Relaxed structures from a DFT study of the (33-64) twin boundary in WC-type TaN

They can include metastable forms and reference structures, such as a clean host or a free molecule. Learned potentials proposed many of the starting structures, and made any amorphous part.

One form of the boundary (60 N and 60 Ta atoms), relaxed in r2SCAN:
120
Lattice="5.0862 0 0 0 10.4589 0 0 0 26.3761" pbc="T T T"
N 1.634 5.033 0.368
Ta 3.326 10.3 0.416
N 4.18 1.839 0.84
Ta 0.791 7.047 0.767
Ta 3.33 3.858 1.19
N 1.618 9.089 1.193
N 4.193 5.866 1.587
Ta 0.788 0.668 1.654
N 1.666 2.692 1.932
Ta 3.315 7.881 1.966
Ta 0.793 4.666 2.432
N 4.161 9.959 2.419
N 1.657 6.707 2.695
Ta 3.271 1.519 2.87
N 4.153 3.611 3.199
Ta 0.767 8.667 3.207
N 1.657 0.171 3.566
Ta 3.22 5.499 3.617
N 4.089 7.594 3.882
N 1.64 4.431 4.375
Ta 3.246 9.526 4.447
N 4.11 1.133 4.781
Ta 0.248 2.978 4.887
N 1.485 8.462 5.172
Ta 4.799 6.861 5.631
Ta 0.625 10.372 5.624
Ta 2.831 1.632 6.301
Ta 1.918 5.143 6.308
N 1.058 3.233 6.76
Ta 2.295 8.207 7.045
N 3.519 6.362 7.151
Ta 4.384 4.297 7.485
N 0.903 9.66 7.557
N 3.54 2.364 8.05
Ta 4.409 0.269 8.315
N 0.886 5.401 8.366
Ta 1.776 3.437 8.725
N 3.476 8.84 8.733
Ta 4.358 6.749 9.062
N 0.886 1.477 9.237
N 3.468 4.729 9.513
Ta 1.75 9.895 9.5
Ta 4.314 2.651 9.966
N 0.878 7.922 10
N 3.436 0.637 10.345
Ta 1.755 5.898 10.278
N 0.925 3.859 10.739
Ta 4.299 9.088 10.742
N 3.449 7.068 11.092
Ta 1.752 1.817 11.165
Ta 4.303 5.07 11.516
N 0.909 10.263 11.564
Ta 1.747 8.256 11.947
N 3.452 3.036 11.955
N 0.917 6.242 12.339
Ta 4.301 0.995 12.379
Ta 1.758 4.234 12.741
N 3.46 9.446 12.781
N 0.909 2.194 13.165
Ta 4.29 7.432 13.173
Ta 1.76 0.159 13.604
N 3.452 5.426 13.556
Ta 4.295 3.412 13.955
N 0.906 8.62 14.028
N 3.468 1.37 14.381
Ta 1.756 6.601 14.379
N 0.893 4.592 14.776
Ta 4.298 9.791 14.842
N 3.421 7.767 15.12
Ta 1.771 2.578 15.155
N 0.925 0.5 15.607
Ta 4.293 5.793 15.62
N 3.429 3.752 15.883
Ta 1.815 8.94 16.058
Ta 4.319 1.792 16.395
N 0.933 6.848 16.387
Ta 1.866 4.96 16.805
N 3.429 10.288 16.754
N 0.997 2.865 17.07
Ta 1.84 0.933 17.635
N 3.446 6.028 17.563
N 0.976 9.326 17.969
Ta 4.838 7.481 18.075
N 3.601 1.996 18.36
Ta 4.461 0.087 18.812
Ta 0.287 3.597 18.819
Ta 3.168 5.316 19.496
Ta 2.256 8.827 19.489
N 4.028 7.226 19.948
Ta 2.791 2.252 20.233
N 1.567 4.097 20.339
N 4.183 0.799 20.745
Ta 0.703 6.162 20.674
N 1.546 8.095 21.238
Ta 0.677 10.189 21.503
N 4.2 5.058 21.554
N 1.61 1.619 21.921
Ta 3.31 7.022 21.913
Ta 0.728 3.71 22.251
N 4.2 8.982 22.425
Ta 3.336 0.564 22.688
N 1.618 5.73 22.701
N 4.209 2.537 23.188
Ta 0.772 7.808 23.154
Ta 3.331 4.561 23.466
N 1.65 9.822 23.533
Ta 0.787 1.371 23.93
N 4.161 6.6 23.927
N 1.637 3.391 24.28
Ta 3.335 8.641 24.353
Ta 0.783 5.389 24.704
N 4.177 0.196 24.752
Ta 3.339 2.203 25.135
N 1.634 7.423 25.143
N 4.17 4.217 25.527
Ta 0.786 9.464 25.567
Ta 3.329 6.225 25.929
N 1.627 1.013 25.969
Ta 0.796 3.027 26.361
N 4.177 8.265 26.353

One form of the boundary (60 N and 60 Ta atoms), relaxed in r2SCAN:
120
Lattice="5.0862 0 0 0 10.4589 0 0 0 26.4115" pbc="T T T"
N 3.999 0.219 -0.002
Ta 3.152 2.229 0.402
N 1.469 7.465 0.399
N 4.001 4.257 0.791
Ta 0.609 9.491 0.789
N 1.458 1.045 1.213
Ta 3.169 6.3 1.22
N 4.04 8.314 1.528
Ta 0.619 3.055 1.617
N 1.468 5.117 1.992
Ta 3.155 10.296 2.036
Ta 0.6 7.152 2.399
N 3.978 1.88 2.487
N 1.397 9.206 2.719
Ta 3.169 3.887 2.813
N 4.061 5.849 3.144
Ta 0.571 0.666 3.255
N 1.466 2.735 3.596
Ta 0.609 4.742 4.014
N 3.943 10.101 4.022
N 1.502 6.852 4.29
Ta 2.364 8.835 4.498
Ta 2.99 1.535 4.552
N 3.983 3.66 4.808
Ta 3.116 5.621 5.066
N 1.387 4.839 5.98
Ta 0.31 6.975 5.965
Ta 4.779 10.237 6.009
N 3.689 8.187 6.284
Ta 0.127 2.817 6.368
N 1.268 1.003 6.751
Ta 2.054 9.305 7.24
Ta 2.86 1.796 7.74
N 1.169 7.261 7.72
Ta 2.012 5.158 7.896
N 3.765 10.38 7.968
N 1.136 3.298 8.242
Ta 4.503 8.35 8.379
N 3.611 6.367 8.866
Ta 4.469 4.269 9.072
N 1.055 9.479 9.229
N 3.668 2.319 9.602
Ta 1.951 7.507 9.61
Ta 4.525 0.291 9.944
N 1.092 5.477 9.935
Ta 1.921 3.418 10.3
N 3.638 8.738 10.382
N 1.035 1.446 10.825
Ta 4.47 6.651 10.775
N 3.62 4.628 11.149
Ta 1.918 9.909 11.159
Ta 4.467 2.635 11.559
N 1.093 7.868 11.604
N 3.622 0.608 11.946
Ta 1.929 5.818 11.984
N 1.082 3.813 12.359
Ta 4.476 9.058 12.385
Ta 1.902 1.805 12.781
N 3.623 7.031 12.799
Ta 4.469 4.999 13.198
N 1.088 10.24 13.204
N 3.617 2.994 13.605
Ta 1.934 8.23 13.608
Ta 4.477 0.967 13.994
N 1.085 6.202 13.996
Ta 1.917 4.158 14.426
N 3.628 9.413 14.419
N 1.046 2.145 14.734
Ta 4.467 7.404 14.823
Ta 1.931 0.163 15.241
N 3.618 5.342 15.198
Ta 4.486 3.307 15.605
N 1.108 8.579 15.692
N 3.69 1.252 15.925
Ta 1.917 6.572 16.019
N 1.025 4.61 16.35
Ta 4.516 9.793 16.46
N 3.62 7.723 16.802
N 1.143 0.358 17.227
Ta 4.477 5.717 17.22
N 3.585 3.607 17.496
Ta 2.722 1.623 17.704
Ta 2.096 8.924 17.758
N 1.104 6.799 18.014
Ta 1.97 4.838 18.271
Ta 0.307 0.222 19.215
Ta 4.776 3.484 19.171
N 3.699 5.62 19.186
N 1.397 2.272 19.49
Ta 4.959 7.642 19.574
N 3.818 9.456 19.957
Ta 3.032 1.154 20.445
N 3.917 3.198 20.926
Ta 2.226 8.663 20.945
Ta 3.075 5.301 21.102
N 1.322 0.079 21.174
N 3.95 7.161 21.448
Ta 0.584 2.109 21.585
N 1.475 4.092 22.071
Ta 0.617 6.19 22.277
N 4.032 0.98 22.434
Ta 3.136 2.952 22.816
N 1.418 8.14 22.808
N 3.994 4.981 23.141
Ta 0.561 10.168 23.15
Ta 3.165 7.041 23.506
N 1.448 1.721 23.588
Ta 0.616 3.808 23.981
N 4.051 9.013 24.031
Ta 3.168 0.55 24.364
N 1.466 5.831 24.354
N 3.993 2.591 24.809
Ta 0.619 7.824 24.765
Ta 3.157 4.641 25.189
N 1.464 9.851 25.151
Ta 0.61 1.401 25.591
N 4.004 6.646 25.564
N 1.463 3.428 26.005
Ta 3.184 8.654 25.987
Ta 0.617 5.459 26.403

One form of the boundary (62 N and 62 Ta atoms), relaxed in r2SCAN:
124
Lattice="5.0862 0 0 0 10.4589 0 0 0 26.9325" pbc="T T T"
N 1.715 4.649 0.35
Ta 3.398 9.876 0.394
N 4.255 1.43 0.792
Ta 0.869 6.666 0.774
Ta 3.42 3.456 1.174
N 1.689 8.681 1.208
Ta 0.855 0.242 1.621
N 4.263 5.472 1.603
N 1.724 2.268 1.982
Ta 3.369 7.477 1.999
Ta 0.882 4.307 2.372
N 4.223 9.527 2.415
N 1.743 6.31 2.705
Ta 3.413 1.111 2.839
N 4.314 3.156 3.118
Ta 0.796 8.277 3.262
Ta 3.376 5.023 3.64
N 1.634 10.362 3.661
N 4.116 7.159 3.954
Ta 0.929 1.924 4.081
N 1.667 3.932 4.215
Ta 3.219 9.144 4.464
N 4.27 0.783 4.698
N 1.502 8.03 5.396
N 3.745 4.712 5.706
Ta 0.506 10.03 5.703
Ta 4.924 6.872 5.751
Ta 1.652 4.662 6.021
Ta 4.004 2.346 6.054
N 0.651 3.435 7.167
Ta 2.717 8.751 7.19
Ta 1.674 1.574 7.316
N 3.688 6.931 7.411
N 1.008 10.005 7.745
Ta 4.213 4.807 7.785
N 3.378 2.733 8.174
Ta 4.285 0.645 8.513
N 0.742 5.872 8.748
Ta 1.656 3.921 8.989
N 3.485 9.205 9.064
N 0.852 1.861 9.396
Ta 4.292 7.161 9.386
Ta 1.714 10.269 9.741
N 3.354 5.143 9.791
Ta 4.216 3.053 10.183
N 0.798 8.305 10.284
N 3.387 1.048 10.587
Ta 1.65 6.307 10.578
N 0.83 4.255 11.021
Ta 4.235 9.499 11.021
Ta 1.684 2.225 11.401
N 3.373 7.481 11.395
N 0.844 0.217 11.814
Ta 4.219 5.458 11.808
N 3.374 3.428 12.209
Ta 1.673 8.665 12.228
Ta 4.231 1.411 12.629
N 0.831 6.64 12.625
Ta 1.679 4.622 13.02
N 3.379 9.859 13.05
N 0.845 2.597 13.436
Ta 4.218 7.838 13.437
N 3.371 5.81 13.816
Ta 1.688 0.583 13.86
Ta 4.217 3.793 14.241
N 0.832 9.029 14.259
Ta 1.666 7.003 14.64
N 3.398 1.778 14.675
N 0.824 4.986 15.07
Ta 4.231 10.217 15.087
N 3.362 8.191 15.448
Ta 1.717 2.982 15.465
Ta 4.204 6.152 15.838
N 0.864 0.932 15.881
N 3.343 4.149 16.171
Ta 1.673 9.348 16.305
N 0.772 7.303 16.584
Ta 4.29 2.182 16.728
N 3.452 0.097 17.127
Ta 1.71 5.435 17.106
N 0.97 3.3 17.42
Ta 4.158 8.535 17.547
N 3.42 6.526 17.681
Ta 1.867 1.314 17.93
N 0.816 9.676 18.165
N 3.584 2.429 18.862
Ta 4.58 0.429 19.169
Ta 0.162 3.587 19.217
N 1.342 5.747 19.173
Ta 3.434 5.797 19.487
Ta 1.082 8.113 19.52
N 4.435 7.023 20.633
Ta 2.369 1.708 20.656
Ta 3.412 8.885 20.783
N 1.398 3.528 20.877
N 4.078 0.454 21.211
Ta 0.873 5.652 21.251
N 1.708 7.726 21.64
Ta 0.801 9.814 21.98
N 4.345 4.587 22.214
N 1.602 1.254 22.53
Ta 3.431 6.538 22.455
Ta 0.794 3.297 22.853
N 4.234 8.598 22.863
Ta 3.372 0.19 23.207
N 1.732 5.316 23.257
Ta 0.871 7.406 23.65
N 4.288 2.154 23.75
Ta 3.436 4.152 24.044
N 1.699 9.411 24.053
Ta 0.851 0.96 24.487
N 4.256 6.204 24.488
N 1.713 2.978 24.861
Ta 3.402 8.234 24.867
Ta 0.868 5.001 25.274
N 4.242 10.242 25.28
Ta 3.413 1.794 25.694
N 1.712 7.031 25.675
N 4.255 3.819 26.091
Ta 0.855 9.048 26.095
N 1.707 0.6 26.516
Ta 3.407 5.837 26.486
Ta 0.868 2.621 26.903
N 4.241 7.862 26.903

One form of the boundary (126 N and 126 Ta atoms), relaxed in r2SCAN:
252
Lattice="10.1724 0 0 5.0862 10.4589 0 0 0 27.1243" pbc="T T T"
N 10.157 7.844 0.003
N 2.528 4.618 0.426
N 7.629 4.619 0.399
Ta 9.32 9.868 0.422
Ta 14.423 9.864 0.409
N 10.198 1.417 0.698
N 5.07 1.425 0.845
Ta 6.779 6.624 0.808
Ta 11.861 6.638 0.824
Ta 9.328 3.404 1.21
N 7.623 8.663 1.204
N 12.696 8.706 1.199
Ta 4.218 3.46 1.264
Ta 1.661 0.232 1.605
Ta 6.779 0.294 1.629
N 10.162 5.428 1.64
N 5.073 5.461 1.633
N 7.568 2.327 1.888
N 2.515 2.213 1.991
Ta 4.231 7.438 2.026
Ta 9.302 7.42 2.016
N 5.143 9.375 2.332
Ta 6.757 4.254 2.412
N 10.159 9.59 2.406
Ta 11.811 4.241 2.478
N 12.705 6.329 2.746
N 7.64 6.265 2.81
Ta 4.279 1.187 2.988
N 10.145 3.103 3.178
N 5.072 3.248 3.211
Ta 6.726 8.269 3.22
Ta 11.852 8.378 3.219
N 7.556 0.025 3.556
Ta 8.537 1.847 3.625
N 7.623 10.439 3.557
Ta 4.046 5.122 3.847
Ta 9.16 5.002 3.855
N 10.1 7.184 3.924
N 5.082 7.158 3.997
Ta 1.455 1.709 4.071
Ta 14.314 9.342 4.201
N 2.525 3.446 4.271
Ta 9.157 9.1 4.264
Ta 6.127 3.364 5.102
N 7.512 8.219 5.21
N 12.755 8.454 5.168
N 10.057 1.136 5.291
N 5.131 1.42 5.356
N 12.948 5.75 5.441
Ta 6.504 6.367 5.524
Ta 11.22 7.016 5.636
Ta 11.624 4.267 5.69
N 7.761 4.636 5.782
Ta 11.255 9.886 5.788
Ta 6.161 9.596 5.969
Ta 3.463 2.415 6.29
Ta 8.553 2.524 6.374
N 2.576 0.453 6.72
N 7.678 0.533 6.803
Ta 4.129 5.4 6.939
N 5.12 3.57 7.117
Ta 9.216 5.491 7.079
Ta 8.618 8.684 7.066
Ta 13.586 8.802 7.062
N 10.271 3.606 7.165
Ta 0.877 1.599 7.436
Ta 5.966 1.621 7.495
N 7.653 6.814 7.505
N 12.792 6.957 7.588
N 10.233 10.003 7.835
N 5.14 9.995 7.867
N 2.533 2.633 8.333
Ta 5.991 7.899 8.265
Ta 11.066 7.945 8.323
N 7.604 2.71 8.361
Ta 3.402 0.703 8.675
Ta 8.501 0.746 8.708
N 5.116 5.956 8.77
N 10.224 5.965 8.837
Ta 5.962 3.973 9.087
Ta 11.093 3.959 9.101
N 7.663 9.133 9.097
N 12.746 9.183 9.117
N 5.097 1.955 9.511
N 10.199 1.958 9.505
Ta 8.487 7.076 9.507
Ta 13.579 7.09 9.505
Ta 5.952 10.33 9.888
Ta 11.034 10.346 9.908
N 2.51 5.113 10.008
N 7.583 5.116 10.011
Ta 3.383 3.105 10.293
Ta 8.472 3.129 10.299
N 5.092 8.32 10.312
N 10.186 8.327 10.333
N 2.562 1.069 10.72
N 7.643 1.094 10.73
Ta 5.938 6.299 10.736
Ta 11.034 6.291 10.76
N 5.086 4.273 11.106
N 10.181 4.271 11.111
Ta 8.491 9.505 11.114
Ta 13.572 9.517 11.118
Ta 5.941 2.277 11.525
Ta 11.034 2.27 11.519
N 7.64 7.485 11.526
N 12.729 7.494 11.539
N 5.096 0.248 11.942
N 10.187 0.254 11.921
Ta 8.469 5.466 11.949
Ta 3.386 5.464 11.956
N 2.559 3.437 12.348
N 7.637 3.451 12.344
Ta 5.931 8.691 12.326
Ta 11.032 8.684 12.351
Ta 3.403 1.427 12.749
Ta 8.49 1.444 12.746
N 5.09 6.673 12.756
N 10.191 6.663 12.774
N 7.64 9.876 13.149
Ta 11.029 4.641 13.17
Ta 5.932 4.655 13.164
N 12.716 9.884 13.157
N 10.186 2.627 13.546
Ta 8.492 7.843 13.544
N 5.101 2.614 13.565
Ta 13.571 7.862 13.556
Ta 0.835 0.594 13.971
Ta 5.939 0.591 13.984
N 7.629 5.84 13.961
N 12.73 5.841 13.988
N 5.06 9.042 14.261
Ta 3.398 3.821 14.386
Ta 8.48 3.835 14.37
N 10.189 9.033 14.407
N 2.563 1.753 14.761
N 7.636 1.795 14.766
Ta 11.041 6.999 14.826
Ta 5.931 7.055 14.772
N 5.097 5.031 15.202
N 10.186 4.998 15.195
Ta 8.479 10.165 15.191
Ta 13.598 10.227 15.168
N 7.69 8.131 15.45
Ta 5.957 3.039 15.579
Ta 11.027 3.021 15.588
N 12.744 8.245 15.553
N 10.116 1.084 15.894
N 5.099 0.869 15.968
Ta 3.447 6.218 16.04
Ta 8.501 6.205 15.974
N 2.554 4.13 16.308
N 7.619 4.193 16.372
Ta 10.979 9.272 16.55
N 5.113 7.356 16.74
Ta 3.406 2.081 16.781
Ta 8.533 2.19 16.782
N 10.186 7.211 16.773
N 7.635 0.02 17.119
N 7.702 10.434 17.119
Ta 6.721 8.612 17.187
Ta 11.213 5.337 17.409
Ta 6.098 5.457 17.417
N 5.158 3.274 17.487
N 10.176 3.301 17.559
Ta 13.804 8.75 17.633
Ta 0.945 1.117 17.763
Ta 6.102 1.359 17.826
N 12.734 7.013 17.833
N 2.504 2.005 18.73
Ta 9.131 7.094 18.664
N 7.746 2.24 18.772
N 10.127 9.039 18.918
N 5.202 9.322 18.853
N 2.31 4.709 19.004
Ta 8.754 4.092 19.086
Ta 4.038 3.443 19.199
Ta 4.003 0.572 19.35
N 7.498 5.823 19.344
Ta 3.635 6.192 19.252
Ta 9.097 0.863 19.531
Ta 6.706 7.935 19.936
Ta 11.796 8.044 19.852
N 12.682 10.006 20.283
N 7.58 9.926 20.365
Ta 11.13 5.058 20.501
Ta 1.672 1.657 20.624
Ta 6.641 1.775 20.628
Ta 6.042 4.968 20.641
N 4.987 6.853 20.727
N 10.138 6.889 20.679
Ta 14.382 8.86 20.998
N 7.605 3.645 21.067
Ta 9.292 8.838 21.057
N 2.466 3.502 21.15
N 5.025 0.456 21.397
N 10.119 0.464 21.43
Ta 9.267 2.559 21.827
Ta 4.192 2.514 21.885
N 7.655 7.749 21.923
N 12.726 7.826 21.895
Ta 11.857 9.756 22.238
N 10.143 4.503 22.332
Ta 6.758 9.713 22.27
N 5.034 4.494 22.399
Ta 9.296 6.486 22.649
N 2.513 1.276 22.679
N 7.595 1.326 22.659
Ta 4.166 6.499 22.663
Ta 1.679 3.369 23.067
Ta 6.772 3.383 23.069
N 5.06 8.501 23.067
N 10.162 8.504 23.074
Ta 4.225 0.113 23.47
Ta 9.307 0.129 23.451
N 7.675 5.343 23.573
N 12.748 5.346 23.57
N 5.073 2.132 23.895
N 10.167 2.139 23.874
Ta 6.787 7.33 23.861
Ta 11.875 7.354 23.855
Ta 4.225 4.168 24.322
Ta 9.321 4.16 24.298
N 7.616 9.365 24.292
N 12.697 9.39 24.283
Ta 1.687 0.942 24.68
Ta 6.768 0.954 24.677
N 5.078 6.188 24.673
N 10.172 6.186 24.668
N 2.53 2.965 25.101
N 7.619 2.974 25.088
Ta 4.225 8.189 25.082
Ta 9.318 8.182 25.087
Ta 6.79 4.993 25.511
Ta 11.873 4.995 25.518
N 5.072 10.204 25.483
N 10.162 10.211 25.504
Ta 4.227 1.775 25.914
Ta 9.327 1.768 25.889
N 7.622 7.008 25.906
N 12.699 7.022 25.911
N 5.068 3.796 26.336
N 10.168 3.785 26.318
Ta 6.769 9.015 26.308
Ta 11.855 9.032 26.312
N 2.543 0.575 26.719
N 7.619 0.582 26.711
Ta 4.23 5.818 26.733
Ta 9.327 5.804 26.726
Ta 1.687 2.596 27.119
Ta 6.767 2.616 27.107
N 5.072 7.832 27.108

The cleaved cell (60 N and 60 Ta atoms, net moment 1.4 μB), relaxed in r2SCAN with forces of up to 0.18 eV/Å left:
120
Lattice="5.0862 0 0 0 10.4589 0 0 0 39.3761" pbc="T T F"
Ta 4.451 4.146 6.757
N 3.511 2.412 7.094
Ta 4.325 0.233 7.532
N 0.785 5.412 7.573
N 3.52 8.899 7.843
Ta 1.721 3.423 7.868
Ta 4.354 6.738 8.205
N 0.87 1.476 8.381
N 3.458 4.727 8.622
Ta 1.715 9.868 8.646
Ta 4.291 2.656 9.103
N 0.86 7.919 9.129
Ta 1.732 5.892 9.404
N 3.457 0.641 9.476
N 0.924 3.849 9.873
Ta 4.281 9.087 9.884
N 3.429 7.073 10.237
Ta 1.745 1.806 10.299
Ta 4.285 5.069 10.656
N 0.908 10.258 10.696
N 3.446 3.035 11.092
Ta 1.729 8.245 11.087
Ta 4.294 0.989 11.523
N 0.897 6.238 11.48
Ta 1.745 4.229 11.875
N 3.449 9.445 11.925
N 0.9 2.191 12.299
Ta 4.274 7.427 12.313
Ta 1.751 0.153 12.74
N 3.436 5.419 12.692
Ta 4.283 3.408 13.092
N 0.893 8.615 13.166
N 3.456 1.365 13.52
Ta 1.741 6.595 13.517
N 0.878 4.587 13.912
Ta 4.287 9.785 13.98
Ta 1.759 2.573 14.292
N 3.406 7.762 14.261
N 0.914 0.495 14.745
Ta 4.279 5.787 14.759
N 3.416 3.748 15.02
Ta 1.804 8.934 15.197
Ta 4.308 1.788 15.532
N 0.918 6.844 15.525
Ta 1.85 4.956 15.943
N 3.419 10.283 15.892
N 0.985 2.861 16.206
N 3.431 6.022 16.701
Ta 1.829 0.93 16.771
N 0.963 9.321 17.107
Ta 4.82 7.476 17.215
N 3.59 1.993 17.498
Ta 4.45 0.082 17.95
Ta 0.27 3.588 17.956
Ta 3.152 5.306 18.632
Ta 2.24 8.828 18.629
N 4.014 7.215 19.086
Ta 2.774 2.243 19.371
N 1.549 4.085 19.476
Ta 0.686 6.15 19.81
N 4.169 0.792 19.884
N 1.529 8.082 20.374
Ta 0.662 10.181 20.642
N 4.183 5.047 20.693
Ta 3.293 7.009 21.049
N 1.593 1.613 21.063
Ta 0.713 3.699 21.388
N 4.183 8.972 21.561
Ta 3.318 0.556 21.826
N 1.6 5.717 21.839
N 4.191 2.527 22.332
Ta 0.754 7.797 22.288
Ta 3.312 4.547 22.604
N 1.635 9.813 22.669
Ta 0.77 1.365 23.072
N 4.144 6.587 23.063
N 1.619 3.378 23.429
Ta 3.318 8.631 23.486
Ta 0.764 5.372 23.841
N 4.161 0.189 23.892
Ta 3.324 2.196 24.281
N 1.617 7.413 24.271
N 4.153 4.202 24.678
Ta 0.772 9.458 24.7
N 1.613 1.006 25.115
Ta 3.31 6.206 25.06
Ta 0.781 3.018 25.516
N 4.161 8.257 25.482
N 1.612 5.015 25.892
Ta 3.314 10.295 25.927
Ta 0.775 7.031 26.253
N 4.166 1.83 26.361
Ta 3.311 3.844 26.736
N 1.608 9.081 26.687
N 4.178 5.851 27.094
Ta 0.778 0.672 27.172
N 1.651 2.676 27.491
Ta 3.299 7.865 27.456
N 4.157 9.941 27.923
Ta 0.75 4.683 27.974
N 1.629 6.714 28.156
Ta 3.301 1.52 28.437
Ta 0.747 8.63 28.674
N 4.112 3.581 28.756
N 1.654 0.131 29.079
Ta 3.177 5.52 29.096
N 4.095 7.538 29.4
Ta 3.288 9.462 29.884
N 1.453 4.803 30.042
N 4.02 1.204 30.522
N 1.42 8.408 30.632
Ta 5.032 3.531 30.711
Ta 0.692 0.04 30.892
Ta 5.004 6.58 31.058
Ta 2.538 4.856 31.739
Ta 2.616 1.564 31.962
N 1.492 3.133 32.132
Ta 2.333 8.207 32.289
N 3.565 6.611 32.371
N 1.975 10.214 32.619

The cleaved cell (60 N and 60 Ta atoms, net moment 0.5 μB), relaxed in r2SCAN with forces of up to 0.11 eV/Å left:
120
Lattice="5.0862 0 0 0 10.4589 0 0 0 39.3761" pbc="T T F"
N 3.454 2.269 6.979
Ta 4.289 0.266 7.267
N 0.928 5.411 7.33
N 3.436 8.982 7.548
Ta 1.917 3.361 7.599
Ta 4.557 6.5 7.928
N 0.898 1.537 8.099
Ta 1.714 9.866 8.393
N 3.425 4.73 8.483
Ta 4.314 2.672 8.817
N 0.847 7.87 8.872
N 3.485 0.649 9.236
Ta 1.77 5.844 9.217
N 0.944 3.846 9.625
Ta 4.277 9.059 9.597
Ta 1.766 1.82 10.038
N 3.437 7.054 9.991
Ta 4.301 5.054 10.43
N 0.914 10.249 10.426
N 3.47 3.018 10.844
Ta 1.737 8.233 10.825
Ta 4.316 0.978 11.259
N 0.914 6.224 11.251
Ta 1.764 4.21 11.648
N 3.461 9.434 11.652
N 0.919 2.174 12.045
Ta 4.283 7.419 12.058
Ta 1.765 0.141 12.478
N 3.453 5.409 12.455
Ta 4.301 3.391 12.848
N 0.906 8.605 12.907
N 3.473 1.349 13.262
Ta 1.755 6.586 13.27
N 0.895 4.574 13.672
Ta 4.303 9.775 13.723
Ta 1.779 2.558 14.044
N 3.421 7.754 14.005
N 0.932 0.482 14.488
Ta 4.295 5.779 14.51
N 3.434 3.734 14.775
Ta 1.815 8.926 14.942
Ta 4.326 1.773 15.282
N 0.934 6.835 15.276
N 3.436 10.27 15.637
Ta 1.869 4.944 15.694
N 1.002 2.847 15.957
Ta 1.849 0.915 16.519
N 3.448 6.014 16.452
N 0.984 9.309 16.856
Ta 4.84 7.466 16.965
N 3.607 1.979 17.247
Ta 4.469 0.07 17.698
Ta 0.288 3.577 17.705
Ta 3.171 5.296 18.383
Ta 2.26 8.815 18.38
N 4.031 7.207 18.836
Ta 2.794 2.229 19.121
N 1.568 4.076 19.223
N 4.185 0.775 19.632
Ta 0.704 6.141 19.56
N 1.547 8.072 20.125
N 4.202 5.039 20.44
Ta 0.678 10.166 20.39
N 1.61 1.597 20.808
Ta 3.311 7 20.8
Ta 0.732 3.687 21.134
N 4.2 8.959 21.314
Ta 3.335 0.539 21.574
N 1.62 5.708 21.587
Ta 0.773 7.786 22.041
N 4.208 2.513 22.073
Ta 3.332 4.538 22.35
N 1.65 9.798 22.422
Ta 0.787 1.347 22.815
N 4.163 6.577 22.815
N 1.638 3.367 23.168
Ta 3.334 8.619 23.242
N 4.176 0.173 23.641
Ta 0.785 5.366 23.588
Ta 3.342 2.178 24.019
N 1.636 7.401 24.03
N 4.174 4.194 24.415
Ta 0.785 9.441 24.457
Ta 3.332 6.202 24.815
N 1.625 0.988 24.858
Ta 0.8 3 25.238
N 4.176 8.242 25.249
N 1.641 5.01 25.625
Ta 3.32 10.279 25.683
Ta 0.8 7.02 26.026
N 4.177 1.815 26.095
Ta 3.336 3.842 26.454
N 1.618 9.061 26.456
Ta 0.774 0.658 26.917
N 4.203 5.84 26.867
N 1.668 2.667 27.185
Ta 3.317 7.849 27.24
Ta 0.812 4.634 27.672
N 4.145 9.935 27.69
N 1.675 6.672 27.953
Ta 3.276 1.518 28.157
N 4.138 3.581 28.426
Ta 0.758 8.624 28.451
N 1.624 0.137 28.827
Ta 3.223 5.458 28.908
N 4.089 7.549 29.19
N 1.62 4.402 29.604
Ta 3.258 9.523 29.666
N 3.931 1.189 30.213
Ta 0.11 3.067 30.174
N 1.466 8.509 30.406
Ta 0.643 0.076 30.658
Ta 4.695 7.3 31.123
Ta 1.845 5.166 31.48
Ta 2.42 1.892 31.695
N 1.005 3.27 32.162
Ta 4.413 4.653 32.176
Ta 2.191 8.267 32.185
N 2.016 10.439 32.243
N 3.215 6.509 32.397
